Relaxed point defects in C4Al4Si (Pnnm)

Each is one defect in a periodic cell, named by the atoms that it adds and removes. Nearby atoms may have rearranged, and its site needn't be the most stable one. Unless it was free, the lattice is the bulk crystal's, which may come from another functional.

One C vacancy (Al64C63Si16, charge -4), relaxed in r2SCAN:
143
Lattice="-5.6887 0 6.5292 -5.6887 0 -6.5292 0 -21.6472 0" pbc="T T T"
Al -6.548 -11.79 -5.055
Al -4.825 -9.858 -5.056
Al -6.625 -20.659 -4.897
C -6.571 -18.738 -4.9
Al -6.639 -15.978 -4.912
C -6.734 -13.797 -4.868
C -4.641 -7.851 -4.868
Al -4.737 -5.671 -4.911
C -4.805 -2.908 -4.9
Al -4.752 -0.987 -4.896
Al -3.792 -20.607 -3.27
C -3.866 -18.673 -3.273
Si -5.695 -18.189 -3.273
C -5.702 -16.296 -3.274
Al -3.806 -16.285 -3.27
Al -5.672 -14.154 -3.267
C -3.733 -13.703 -3.277
Al -3.812 -11.729 -3.322
Al -7.564 -9.918 -3.322
C -7.644 -7.944 -3.278
Al -5.704 -7.493 -3.267
Al -7.57 -5.362 -3.269
C -5.674 -5.351 -3.273
Si -5.681 -3.458 -3.273
C -7.51 -2.974 -3.272
Al -7.585 -1.04 -3.27
C -5.688 0 -3.266
C -5.687 -10.823 -3.239
Si -8.509 -14.207 -1.655
Al -6.625 -11.798 -1.653
C -8.443 -10.84 -1.669
C -2.933 -10.808 -1.668
Al -4.751 -9.848 -1.653
Si -2.867 -7.44 -1.654
C -2.847 -21.634 -1.638
Al -6.636 -20.664 -1.637
C -6.579 -18.734 -1.632
Al -8.539 -18.197 -1.599
Al -2.822 -18.207 -1.638
C -8.533 -16.137 -1.635
C -2.855 -16.136 -1.635
Al -6.636 -16.041 -1.637
Si -2.858 -14.206 -1.644
C -6.693 -13.773 -1.633
C -4.683 -7.874 -1.633
Si -8.518 -7.442 -1.644
Al -4.74 -5.605 -1.637
C -8.522 -5.511 -1.635
C -2.843 -5.51 -1.635
Al -2.838 -3.45 -1.599
Al -8.554 -3.441 -1.638
C -4.797 -2.913 -1.632
Al -4.74 -0.983 -1.637
C -8.53 -0.013 -1.638
Al -9.488 -20.643 -0.002
Al -3.8 -20.61 -0.001
C -9.561 -18.735 -0.002
C -3.864 -18.677 -0.002
Si -11.353 -18.177 -0.003
Si -5.69 -18.193 -0.002
C -5.698 -16.295 -0.002
Al -3.802 -16.279 -0.002
C -0.007 -16.295 -0.002
Al -9.508 -16.029 -0.002
Al -5.664 -14.155 -0.002
Al -0.013 -14.011 -0.002
C -9.382 -13.786 -0.002
C -3.724 -13.699 -0.002
Al -9.643 -11.774 -0.002
Al -3.747 -11.723 -0.001
C -5.688 -10.823 -0.002
Al -7.629 -9.925 -0.002
Al -1.734 -9.873 0
C -7.652 -7.948 -0.002
C -1.994 -7.862 -0.001
Al -11.363 -7.637 -0.001
Al -5.712 -7.492 -0.001
Al -1.868 -5.619 -0.001
C -11.369 -5.352 -0.001
Al -7.574 -5.37 -0.001
C -5.678 -5.352 -0.001
Si -5.686 -3.454 -0.002
Si -0.024 -3.47 -0.002
C -7.512 -2.969 -0.002
C -1.816 -2.913 -0.002
Al -7.576 -1.037 -0.002
Al -1.889 -1.004 -0.001
C -5.688 0 -0.002
C 0 0 -0.001
C -2.846 -21.634 1.635
Al -6.636 -20.664 1.633
C -6.579 -18.734 1.629
Al -8.539 -18.197 1.595
Al -2.822 -18.207 1.635
C -8.533 -16.137 1.632
C -2.855 -16.136 1.632
Al -6.635 -16.042 1.635
Si -2.857 -14.206 1.641
C -6.693 -13.773 1.629
Al -6.624 -11.799 1.648
Al -4.752 -9.848 1.65
C -4.683 -7.874 1.63
Si -8.518 -7.441 1.641
Al -4.741 -5.605 1.635
C -8.522 -5.511 1.633
C -2.843 -5.51 1.633
Al -2.838 -3.45 1.596
Al -8.554 -3.44 1.634
C -4.797 -2.913 1.629
Al -4.74 -0.983 1.633
C -8.53 -0.013 1.635
Si -8.51 -14.207 1.652
C -8.442 -10.839 1.664
C -2.934 -10.807 1.665
Si -2.867 -7.439 1.651
C -5.689 -10.824 3.236
Al -3.791 -20.607 3.267
C -3.866 -18.673 3.269
Si -5.695 -18.189 3.27
C -5.702 -16.297 3.271
Al -3.806 -16.284 3.266
Al -5.673 -14.154 3.263
C -3.733 -13.704 3.274
Al -3.813 -11.729 3.318
Al -7.564 -9.917 3.319
C -7.644 -7.943 3.275
Al -5.704 -7.493 3.264
Al -7.57 -5.36 3.267
C -5.674 -5.351 3.271
Si -5.681 -3.458 3.27
C -7.51 -2.974 3.269
Al -7.585 -1.04 3.267
C -5.688 0 3.262
Al -6.624 -20.661 4.893
C -6.571 -18.74 4.896
Al -6.639 -15.977 4.908
C -6.734 -13.797 4.865
C -4.642 -7.851 4.865
Al -4.737 -5.67 4.908
C -4.805 -2.908 4.897
Al -4.752 -0.987 4.894
Al -6.55 -11.79 5.052
Al -4.828 -9.858 5.051

One C vacancy (Al64C63Si16, charge +2), loosely relaxed in r2SCAN:
143
Lattice="-5.6887 0 6.5292 -5.6887 0 -6.5292 0 -21.6472 0" pbc="T T T"
Al -6.633 -20.669 -4.9
C -6.578 -18.724 -4.895
Al -6.673 -16.118 -4.897
C -6.726 -13.802 -4.898
Al -6.643 -11.849 -4.901
Al -4.738 -9.803 -4.899
C -4.664 -7.873 -4.898
Al -4.73 -5.527 -4.898
C -4.803 -2.903 -4.897
Al -4.751 -0.979 -4.9
C -5.693 -21.625 -3.265
Al -3.799 -20.63 -3.27
C -3.864 -18.68 -3.273
Si -5.678 -18.212 -3.277
Al -3.784 -16.348 -3.291
Al -5.671 -14.222 -3.285
C -3.727 -13.748 -3.276
Al -3.784 -11.803 -3.27
C -5.689 -10.849 -3.268
Al -7.595 -9.839 -3.276
C -7.647 -7.917 -3.268
Al -5.7 -7.425 -3.266
Al -7.575 -5.303 -3.267
C -5.679 -5.335 -3.266
Si -5.687 -3.434 -3.267
C -7.511 -2.958 -3.268
Al -7.585 -1.031 -3.273
C -5.698 -16.313 -3.239
Al -6.654 -11.818 -1.664
C -8.533 -21.627 -1.635
C -2.848 -21.623 -1.63
Al -6.645 -20.702 -1.647
C -6.566 -18.729 -1.625
Al -8.521 -18.254 -1.624
Al -2.831 -18.245 -1.649
C -8.489 -16.165 -1.604
C -2.909 -16.161 -1.613
Al -6.584 -16.07 -1.557
Si -8.542 -14.26 -1.624
Si -2.858 -14.257 -1.638
C -6.703 -13.807 -1.636
C -8.528 -10.847 -1.638
C -2.841 -10.841 -1.633
Al -4.734 -9.801 -1.639
C -4.665 -7.872 -1.633
Si -8.53 -7.394 -1.634
Si -2.842 -7.391 -1.633
C -8.523 -5.492 -1.634
Al -4.732 -5.526 -1.634
C -2.836 -5.49 -1.633
Al -8.546 -3.402 -1.635
Al -2.858 -3.404 -1.633
C -4.805 -2.905 -1.634
Al -4.747 -0.983 -1.639
C -5.689 -21.62 -0.001
C -0.002 -21.63 -0.001
Al -3.779 -20.659 -0.002
Al -9.495 -20.628 -0.001
C -9.56 -18.68 -0.002
C -3.873 -18.669 -0.002
Si -5.688 -18.52 -0.003
Si -0.006 -18.211 -0.002
Al -9.499 -16.359 -0.001
Al -3.91 -16.377 -0.002
C -0.019 -16.311 -0.002
Al -11.369 -14.226 -0.001
Al -5.676 -13.885 0.001
C -9.415 -13.741 -0.001
C -3.731 -13.731 -0.002
Al -9.479 -11.801 -0.002
Al -3.757 -11.767 -0.001
C -5.691 -10.87 -0.001
Al -7.595 -9.847 -0.002
Al -1.888 -9.836 -0.001
C -7.647 -7.923 -0.001
C -1.957 -7.915 -0.002
Al -5.702 -7.426 -0.002
Al -0.01 -7.424 -0.002
C -11.366 -5.335 -0.001
Al -7.576 -5.299 -0.002
C -5.68 -5.336 -0.002
Al -1.885 -5.302 -0.002
Si -11.374 -3.435 -0.001
Si -5.687 -3.434 -0.002
C -7.511 -2.958 -0.002
C -1.82 -2.96 -0.002
Al -7.591 -1.031 -0.001
Al -1.884 -1.033 -0.002
C -8.532 -21.626 1.633
C -2.848 -21.623 1.627
Al -6.644 -20.699 1.644
C -6.566 -18.723 1.621
Al -8.524 -18.255 1.62
Al -2.831 -18.246 1.644
C -8.488 -16.166 1.601
C -2.909 -16.162 1.609
Al -6.582 -16.093 1.551
Si -8.538 -14.261 1.622
Si -2.858 -14.257 1.635
C -6.704 -13.802 1.634
C -8.529 -10.845 1.635
C -2.84 -10.841 1.631
Al -4.733 -9.801 1.636
C -4.665 -7.872 1.63
Si -8.53 -7.393 1.631
Si -2.842 -7.391 1.63
C -8.523 -5.491 1.631
Al -4.732 -5.527 1.63
C -2.836 -5.491 1.63
Al -8.546 -3.402 1.633
Al -2.858 -3.404 1.629
C -4.805 -2.905 1.63
Al -4.748 -0.982 1.636
Al -6.655 -11.816 1.662
C -5.697 -16.313 3.237
C -5.693 -21.624 3.262
Al -3.797 -20.63 3.267
C -3.863 -18.679 3.27
Si -5.677 -18.212 3.277
Al -3.783 -16.35 3.288
Al -5.671 -14.224 3.278
C -3.726 -13.748 3.273
Al -3.785 -11.803 3.267
C -5.69 -10.848 3.266
Al -7.595 -9.839 3.274
C -7.648 -7.917 3.265
Al -5.701 -7.426 3.263
Al -7.575 -5.304 3.264
C -5.679 -5.336 3.263
Si -5.687 -3.434 3.264
C -7.51 -2.958 3.265
Al -7.584 -1.031 3.269
Al -6.632 -20.669 4.899
C -6.578 -18.725 4.892
Al -6.673 -16.114 4.894
C -6.725 -13.804 4.895
Al -6.643 -11.85 4.897
Al -4.738 -9.803 4.896
C -4.664 -7.873 4.895
Al -4.73 -5.528 4.895
C -4.804 -2.903 4.895
Al -4.751 -0.979 4.898
C -5.689 -10.848 6.527

One C vacancy (Al64C63Si16, charge -2), loosely relaxed in r2SCAN:
143
Lattice="-5.6887 0 6.5292 -5.6887 0 -6.5292 0 -21.6472 0" pbc="T T T"
Al -6.625 -11.81 -4.97
Al -4.71 -9.9 -5.002
Al -6.618 -20.652 -4.895
C -6.55 -18.724 -4.902
Al -6.625 -16.004 -4.906
C -6.753 -13.767 -4.879
C -4.674 -7.908 -4.899
Al -4.752 -5.59 -4.909
C -4.822 -2.906 -4.902
Al -4.748 -0.971 -4.904
Al -3.788 -20.613 -3.264
C -3.848 -18.68 -3.266
Si -5.667 -18.177 -3.267
C -5.68 -16.29 -3.276
Al -3.781 -16.245 -3.263
Al -5.619 -14.168 -3.309
Al -3.8 -11.793 -3.287
C -5.699 -10.837 -3.291
Al -7.595 -9.886 -3.294
C -7.672 -7.936 -3.271
Al -5.727 -7.472 -3.283
Al -7.595 -5.302 -3.265
C -5.698 -5.348 -3.276
Si -5.696 -3.443 -3.271
C -7.526 -2.971 -3.27
Al -7.581 -1.026 -3.273
C -5.687 -0.002 -3.267
C -3.695 -13.725 -3.179
Al -8.485 -18.203 -1.651
Si -8.461 -14.148 -1.737
C -6.589 -13.798 -1.675
C -8.515 -10.853 -1.672
Al -4.773 -9.834 -1.654
Si -2.894 -7.406 -1.666
C -2.842 -21.633 -1.635
Al -6.625 -20.665 -1.636
C -6.554 -18.739 -1.638
Al -2.809 -18.212 -1.639
C -8.514 -16.097 -1.627
C -2.833 -16.149 -1.62
Al -6.611 -15.972 -1.641
Si -2.862 -14.234 -1.595
Al -6.654 -11.854 -1.646
C -2.896 -10.797 -1.625
C -4.707 -7.876 -1.638
Si -8.546 -7.431 -1.627
Al -4.767 -5.574 -1.637
C -8.543 -5.509 -1.631
C -2.87 -5.495 -1.644
Al -8.57 -3.409 -1.636
Al -2.859 -3.426 -1.6
C -4.814 -2.91 -1.632
Al -4.742 -0.975 -1.632
C -8.53 0.001 -1.63
C -11.363 -21.627 0
Al -9.476 -20.591 0
Al -3.799 -20.602 0.001
C -3.855 -18.669 0.001
C -9.524 -18.64 0.002
Si -11.361 -18.17 0.001
Si -5.69 -18.187 0.001
Al -9.449 -16.358 0.002
Al -3.795 -16.354 0.001
C -5.689 -16.295 0.001
C -11.344 -16.239 0.001
Al -5.625 -14.177 0.002
Al -0.03 -14.064 0.002
C -3.706 -13.706 0.002
Al -9.317 -12.698 0.01
Al -3.794 -11.773 -0.001
C -5.712 -10.843 -0.001
C -0.186 -10.642 -0.001
Al -7.704 -9.966 -0.002
Al -1.985 -9.78 -0.001
C -7.68 -7.984 -0.001
C -2.013 -7.826 -0.001
Al -5.747 -7.474 -0.001
Al -0.013 -7.517 -0.001
Al -1.911 -5.563 -0.001
C -0.021 -5.352 -0.001
Al -7.599 -5.296 -0.001
C -5.705 -5.347 -0.001
Si -0.047 -3.452 -0.001
Si -5.699 -3.44 -0.001
C -7.528 -2.964 -0.001
C -1.833 -2.907 -0.001
Al -7.585 -1.018 0
Al -1.892 -0.988 0
C -5.686 -0.002 0
C -2.842 -21.633 1.636
Al -6.624 -20.665 1.637
C -6.552 -18.739 1.64
Al -2.811 -18.211 1.642
C -8.514 -16.1 1.63
C -2.833 -16.149 1.622
Al -6.61 -15.973 1.643
Si -2.86 -14.233 1.598
Al -6.654 -11.855 1.643
C -2.896 -10.796 1.622
C -4.707 -7.877 1.636
Si -8.545 -7.431 1.625
Al -4.768 -5.573 1.635
C -8.543 -5.509 1.629
C -2.871 -5.495 1.641
Al -8.57 -3.408 1.634
Al -2.859 -3.427 1.598
C -4.814 -2.91 1.63
Al -4.742 -0.975 1.632
C -8.53 0.002 1.63
Al -8.483 -18.204 1.654
Si -8.465 -14.152 1.736
C -6.593 -13.799 1.678
C -8.516 -10.858 1.665
Al -4.774 -9.834 1.651
Si -2.894 -7.405 1.664
C -3.697 -13.724 3.182
Al -3.788 -20.613 3.265
C -3.847 -18.681 3.269
Si -5.666 -18.177 3.27
C -5.679 -16.289 3.279
Al -3.781 -16.235 3.266
Al -5.62 -14.166 3.31
Al -3.799 -11.793 3.285
C -5.7 -10.839 3.289
Al -7.595 -9.886 3.291
C -7.672 -7.937 3.269
Al -5.726 -7.472 3.281
Al -7.595 -5.3 3.262
C -5.699 -5.348 3.274
Si -5.696 -3.442 3.268
C -7.527 -2.97 3.268
Al -7.581 -1.025 3.273
C -5.686 -0.002 3.267
Al -6.617 -20.653 4.896
C -6.549 -18.725 4.904
Al -6.625 -16.001 4.908
C -6.754 -13.768 4.881
C -4.674 -7.909 4.897
Al -4.752 -5.589 4.906
C -4.822 -2.907 4.9
Al -4.748 -0.972 4.904
Al -6.625 -11.81 4.97
Al -4.71 -9.9 4.999

One C vacancy (Al64C63Si16, charge -3, atomic moments summing to 0.4 μB), relaxed in r2SCAN:
143
Lattice="-5.6887 0 6.5292 -5.6887 0 -6.5292 0 -21.6472 0" pbc="T T T"
Al -6.527 -11.801 -4.965
Al -4.849 -9.846 -4.965
Al -6.624 -20.661 -4.897
C -6.57 -18.738 -4.901
Al -6.639 -16.006 -4.907
C -6.729 -13.791 -4.87
C -4.647 -7.856 -4.87
Al -4.737 -5.642 -4.907
C -4.807 -2.909 -4.901
Al -4.752 -0.986 -4.897
Al -3.791 -20.609 -3.27
C -3.866 -18.672 -3.271
Si -5.697 -18.197 -3.272
C -5.7 -16.3 -3.271
Al -3.803 -16.324 -3.268
Al -5.667 -14.178 -3.262
C -3.729 -13.707 -3.274
Al -3.799 -11.749 -3.297
Al -7.577 -9.898 -3.297
C -7.648 -7.94 -3.274
Al -5.71 -7.469 -3.262
Al -7.573 -5.322 -3.268
C -5.677 -5.347 -3.271
Si -5.679 -3.45 -3.272
C -7.51 -2.975 -3.271
Al -7.585 -1.038 -3.27
C -5.688 0 -3.267
C -5.688 -10.824 -3.179
Si -8.511 -14.225 -1.656
Si -2.865 -7.422 -1.656
C -2.846 -21.635 -1.638
Al -6.635 -20.667 -1.637
C -6.578 -18.736 -1.633
Al -8.536 -18.21 -1.599
Al -2.82 -18.22 -1.636
C -8.533 -16.147 -1.639
Al -6.637 -16.065 -1.635
C -2.853 -16.142 -1.635
Si -2.856 -14.22 -1.643
C -6.696 -13.777 -1.631
Al -6.634 -11.81 -1.627
C -8.497 -10.833 -1.649
C -2.879 -10.814 -1.649
Al -4.742 -9.837 -1.627
C -4.68 -7.87 -1.632
Si -8.52 -7.427 -1.643
Al -4.739 -5.581 -1.635
C -8.523 -5.505 -1.635
C -2.843 -5.5 -1.638
Al -8.556 -3.427 -1.636
Al -2.84 -3.437 -1.598
C -4.799 -2.911 -1.633
Al -4.741 -0.98 -1.637
C -8.53 -0.012 -1.638
Al -9.489 -20.645 -0.001
Al -3.799 -20.614 -0.002
C -9.561 -18.733 -0.002
C -3.864 -18.679 -0.002
Si -11.352 -18.182 -0.002
Si -5.691 -18.203 -0.002
C -5.695 -16.303 -0.002
Al -3.799 -16.31 -0.002
C -0.006 -16.295 -0.002
Al -9.502 -16.058 -0.002
Al -5.662 -14.176 -0.002
Al -0.01 -14.061 -0.001
C -9.384 -13.801 -0.002
C -3.722 -13.705 -0.002
Al -9.674 -11.813 -0.002
Al -3.727 -11.74 -0.002
C -5.688 -10.823 -0.002
Al -7.649 -9.906 -0.002
Al -1.702 -9.834 -0.002
C -7.654 -7.942 -0.001
C -1.992 -7.846 -0.002
Al -11.366 -7.587 -0.001
Al -5.713 -7.471 -0.002
Al -1.874 -5.59 -0.002
C -11.37 -5.353 -0.002
Al -7.577 -5.338 -0.002
C -5.681 -5.344 -0.002
Si -0.024 -3.465 -0.002
Si -5.686 -3.444 -0.002
C -7.513 -2.967 -0.002
C -1.816 -2.914 -0.002
Al -7.577 -1.033 -0.001
Al -1.887 -1.003 -0.001
C -5.688 0 -0.002
C -2.846 -21.635 1.635
Al -6.635 -20.667 1.634
C -6.578 -18.736 1.63
Al -8.536 -18.209 1.595
Al -2.82 -18.22 1.633
C -8.533 -16.147 1.635
Al -6.637 -16.066 1.632
C -2.853 -16.142 1.632
Si -2.856 -14.22 1.64
C -6.696 -13.777 1.628
Al -6.634 -11.81 1.624
C -8.497 -10.834 1.646
C -2.88 -10.813 1.646
Al -4.743 -9.837 1.624
C -4.68 -7.87 1.628
Si -8.52 -7.427 1.64
Al -4.739 -5.581 1.632
C -8.523 -5.505 1.632
C -2.843 -5.5 1.635
Al -8.556 -3.427 1.632
Al -2.84 -3.438 1.595
C -4.799 -2.911 1.63
Al -4.741 -0.98 1.634
C -8.53 -0.012 1.635
Si -8.511 -14.225 1.653
Si -2.865 -7.422 1.653
C -5.688 -10.824 3.175
Al -3.791 -20.609 3.267
C -3.866 -18.672 3.268
Si -5.697 -18.197 3.269
C -5.7 -16.3 3.267
Al -3.803 -16.324 3.265
Al -5.667 -14.178 3.259
C -3.729 -13.707 3.271
Al -3.799 -11.749 3.294
Al -7.577 -9.898 3.294
C -7.647 -7.94 3.271
Al -5.71 -7.469 3.259
Al -7.573 -5.321 3.265
C -5.677 -5.347 3.267
Si -5.679 -3.45 3.269
C -7.511 -2.976 3.268
Al -7.585 -1.038 3.267
C -5.688 0 3.264
Al -6.624 -20.661 4.894
C -6.57 -18.738 4.898
Al -6.639 -16.005 4.904
C -6.729 -13.791 4.867
C -4.647 -7.856 4.867
Al -4.737 -5.642 4.904
C -4.806 -2.909 4.898
Al -4.752 -0.986 4.894
Al -6.527 -11.801 4.962
Al -4.849 -9.846 4.962
C -5.688 0 6.528

One C vacancy (Al64C63Si16, charge +1, atomic moments summing to 0.4 μB), relaxed in r2SCAN:
143
Lattice="-5.6887 0 6.5292 -5.6887 0 -6.5292 0 -21.6472 0" pbc="T T T"
Al -6.632 -20.667 -4.895
C -6.574 -18.723 -4.893
Al -6.679 -16.126 -4.891
C -6.725 -13.803 -4.898
Al -6.647 -11.852 -4.898
Al -4.739 -9.801 -4.898
C -4.666 -7.867 -4.899
Al -4.732 -5.527 -4.898
C -4.805 -2.91 -4.899
Al -4.75 -0.982 -4.899
Al -3.796 -20.63 -3.271
C -3.864 -18.682 -3.271
Si -5.686 -18.216 -3.261
Al -3.782 -16.35 -3.29
Al -5.677 -14.223 -3.276
C -3.729 -13.745 -3.274
Al -3.784 -11.802 -3.271
C -5.689 -10.832 -3.269
Al -7.597 -9.836 -3.276
C -7.648 -7.911 -3.267
Al -5.701 -7.424 -3.267
Al -7.576 -5.301 -3.267
C -5.68 -5.337 -3.266
Si -5.688 -3.436 -3.268
C -7.511 -2.964 -3.267
Al -7.585 -1.034 -3.273
C -5.688 0.002 -3.268
C -5.702 -16.312 -3.223
Al -6.65 -11.809 -1.653
C -2.843 -21.644 -1.637
Al -6.637 -20.712 -1.641
C -6.571 -18.768 -1.638
Al -8.506 -18.256 -1.629
Al -2.835 -18.251 -1.635
C -8.474 -16.162 -1.603
C -2.924 -16.161 -1.598
Si -8.531 -14.253 -1.628
Si -2.865 -14.254 -1.626
C -6.71 -13.766 -1.645
C -8.534 -10.828 -1.636
C -2.841 -10.824 -1.638
Al -4.734 -9.795 -1.642
C -4.665 -7.864 -1.634
Si -8.532 -7.39 -1.634
Si -2.843 -7.388 -1.633
C -8.525 -5.49 -1.634
Al -4.732 -5.525 -1.634
C -2.836 -5.489 -1.633
Al -8.547 -3.402 -1.635
Al -2.857 -3.403 -1.633
C -4.805 -2.914 -1.635
Al -4.743 -0.989 -1.641
C -8.536 0.001 -1.633
Al -6.555 -16.062 -1.505
C -0.002 -21.635 -0.001
Al -3.783 -20.667 -0.002
Al -9.488 -20.629 -0.001
C -9.552 -18.682 -0.001
C -3.856 -18.713 -0.001
Si -5.688 -18.42 -0.001
Si 0 -18.213 -0.002
Al -9.489 -16.361 -0.001
Al -3.971 -16.406 -0.002
C -0.016 -16.313 -0.002
Al -11.369 -14.231 -0.002
Al -5.672 -13.974 0
C -9.416 -13.736 -0.002
C -3.72 -13.692 -0.002
Al -9.478 -11.798 -0.001
Al -3.767 -11.754 -0.002
C -5.691 -10.831 -0.002
C -0.002 -10.84 -0.002
Al -7.599 -9.84 -0.002
Al -1.885 -9.838 -0.002
C -7.65 -7.914 -0.002
C -1.959 -7.913 -0.002
Al -5.702 -7.425 -0.002
Al -0.012 -7.423 -0.002
C -11.368 -5.337 -0.002
Al -7.577 -5.297 -0.002
C -5.681 -5.337 -0.002
Al -1.886 -5.299 -0.002
Si -11.375 -3.436 -0.001
Si -5.687 -3.436 -0.001
C -7.511 -2.965 -0.002
C -1.82 -2.961 -0.002
Al -7.589 -1.035 -0.001
Al -1.88 -1.03 -0.001
C -5.686 -0.006 -0.001
Al -6.553 -16.081 1.499
C -2.843 -21.643 1.634
Al -6.637 -20.712 1.638
C -6.572 -18.766 1.637
Al -8.508 -18.257 1.627
Al -2.835 -18.251 1.632
C -8.473 -16.162 1.6
C -2.924 -16.16 1.595
Si -8.528 -14.254 1.624
Si -2.864 -14.254 1.623
C -6.71 -13.763 1.642
C -8.534 -10.827 1.632
C -2.842 -10.824 1.635
Al -4.734 -9.794 1.639
C -4.665 -7.864 1.631
Si -8.532 -7.39 1.631
Si -2.843 -7.389 1.63
C -8.525 -5.49 1.63
Al -4.732 -5.525 1.63
C -2.836 -5.489 1.63
Al -8.547 -3.402 1.632
Al -2.858 -3.403 1.63
C -4.805 -2.914 1.632
Al -4.743 -0.989 1.639
C -8.536 0.002 1.63
Al -6.65 -11.808 1.65
C -5.701 -16.313 3.22
C -5.688 -21.645 3.265
Al -3.796 -20.63 3.268
C -3.863 -18.682 3.269
Si -5.685 -18.217 3.261
Al -3.782 -16.352 3.287
Al -5.679 -14.225 3.27
C -3.73 -13.744 3.27
Al -3.785 -11.802 3.268
C -5.689 -10.831 3.266
Al -7.597 -9.836 3.273
C -7.648 -7.911 3.264
Al -5.701 -7.424 3.264
Al -7.576 -5.302 3.263
C -5.68 -5.337 3.263
Si -5.688 -3.437 3.265
C -7.511 -2.964 3.264
Al -7.584 -1.033 3.27
Al -6.632 -20.667 4.893
C -6.575 -18.724 4.891
Al -6.68 -16.123 4.888
C -6.725 -13.804 4.894
Al -6.646 -11.853 4.894
Al -4.739 -9.801 4.895
C -4.666 -7.867 4.896
Al -4.732 -5.527 4.895
C -4.805 -2.91 4.896
Al -4.75 -0.982 4.897

One C vacancy (Al64C63Si16, charge -1, atomic moments summing to 0.4 μB), loosely relaxed in r2SCAN:
143
Lattice="-5.6887 0 6.5292 -5.6887 0 -6.5292 0 -21.6472 0" pbc="T T T"
Al -4.699 -9.891 -4.987
Al -6.623 -20.652 -4.894
C -6.561 -18.717 -4.902
Al -6.636 -16.045 -4.897
C -6.725 -13.771 -4.89
Al -6.627 -11.82 -4.944
C -4.661 -7.913 -4.899
Al -4.738 -5.56 -4.904
C -4.814 -2.907 -4.9
Al -4.75 -0.972 -4.902
C -5.69 -21.641 -3.266
Al -3.796 -20.613 -3.263
C -3.865 -18.673 -3.262
Si -5.687 -18.181 -3.259
C -5.701 -16.288 -3.259
Al -3.803 -16.277 -3.25
Al -5.651 -14.179 -3.28
Al -3.789 -11.793 -3.267
C -5.685 -10.839 -3.281
Al -7.583 -9.879 -3.278
C -7.656 -7.939 -3.265
Al -5.71 -7.465 -3.281
Al -7.583 -5.3 -3.263
C -5.687 -5.348 -3.272
Si -5.687 -3.44 -3.266
C -7.517 -2.969 -3.269
Al -7.582 -1.025 -3.273
C -3.72 -13.72 -3.145
Si -8.542 -14.148 -1.754
Al -8.506 -18.216 -1.657
C -6.667 -13.782 -1.655
Si -2.868 -7.407 -1.663
C -8.536 -21.639 -1.631
C -2.845 -21.626 -1.634
Al -6.633 -20.666 -1.634
C -6.575 -18.734 -1.637
Al -2.822 -18.222 -1.634
C -2.844 -16.151 -1.616
C -8.555 -16.085 -1.631
Al -6.651 -15.988 -1.632
Si -2.856 -14.243 -1.584
Al -6.634 -11.84 -1.646
C -8.515 -10.878 -1.644
C -2.865 -10.803 -1.626
Al -4.751 -9.819 -1.645
C -4.685 -7.872 -1.636
Si -8.533 -7.424 -1.626
Al -4.75 -5.564 -1.635
C -8.531 -5.508 -1.63
C -2.853 -5.499 -1.641
Al -8.56 -3.404 -1.636
Al -2.85 -3.423 -1.602
C -4.805 -2.909 -1.631
Al -4.744 -0.975 -1.631
C -11.367 -21.621 0
C -5.69 -21.643 0
Al -9.482 -20.594 0
Al -3.807 -20.602 0.001
C -3.875 -18.663 0.001
C -9.539 -18.636 0.001
Si -11.375 -18.178 0
Si -5.712 -18.188 0.001
Al -9.462 -16.399 0.001
Al -3.814 -16.375 0.001
C -5.712 -16.29 0.001
C -11.356 -16.238 0.001
Al -5.653 -14.181 0
Al -0.003 -14.135 0.001
C -3.717 -13.709 0.001
Al -9.313 -12.53 0.003
Al -3.782 -11.777 -0.001
C -5.69 -10.837 -0.001
C -0.106 -10.745 -0.001
Al -7.671 -9.939 -0.001
Al -1.938 -9.807 -0.001
C -7.663 -7.974 -0.001
C -1.982 -7.858 -0.001
Al -11.37 -7.489 -0.001
Al -5.728 -7.462 -0.001
Al -1.895 -5.532 -0.001
C -0.006 -5.351 -0.001
Al -7.586 -5.286 -0.001
C -5.692 -5.346 -0.001
Si -5.688 -3.439 -0.001
Si -0.032 -3.446 -0.001
C -7.518 -2.964 -0.001
C -1.823 -2.913 -0.001
Al -7.587 -1.02 0
Al -1.894 -0.992 0
C -8.536 -21.639 1.631
C -2.845 -21.626 1.634
Al -6.633 -20.666 1.634
C -6.574 -18.734 1.638
Al -2.823 -18.222 1.637
C -2.844 -16.151 1.617
C -8.554 -16.087 1.633
Al -6.651 -15.989 1.633
Si -2.856 -14.242 1.585
Al -6.634 -11.84 1.645
C -8.516 -10.881 1.639
C -2.865 -10.803 1.625
Al -4.751 -9.818 1.644
C -4.685 -7.872 1.635
Si -8.533 -7.424 1.624
Al -4.75 -5.564 1.634
C -8.531 -5.508 1.629
C -2.852 -5.499 1.64
Al -8.56 -3.404 1.635
Al -2.85 -3.423 1.602
C -4.805 -2.909 1.63
Al -4.744 -0.975 1.631
Al -8.505 -18.216 1.658
C -6.668 -13.782 1.655
Si -2.868 -7.407 1.661
Si -8.543 -14.151 1.757
C -3.72 -13.72 3.146
C -5.69 -21.641 3.266
Al -3.796 -20.614 3.263
C -3.865 -18.674 3.263
Si -5.686 -18.181 3.26
C -5.701 -16.287 3.26
Al -3.803 -16.271 3.252
Al -5.651 -14.178 3.281
Al -3.789 -11.792 3.267
C -5.686 -10.84 3.28
Al -7.583 -9.88 3.276
C -7.657 -7.94 3.263
Al -5.71 -7.465 3.28
Al -7.583 -5.298 3.261
C -5.687 -5.348 3.271
Si -5.687 -3.44 3.265
C -7.517 -2.969 3.268
Al -7.582 -1.025 3.273
Al -6.623 -20.652 4.895
C -6.561 -18.718 4.903
Al -6.636 -16.043 4.898
C -6.725 -13.771 4.892
Al -6.627 -11.82 4.943
C -4.661 -7.912 4.898
Al -4.738 -5.559 4.903
C -4.814 -2.908 4.899
Al -4.75 -0.973 4.902
Al -4.699 -9.891 4.985
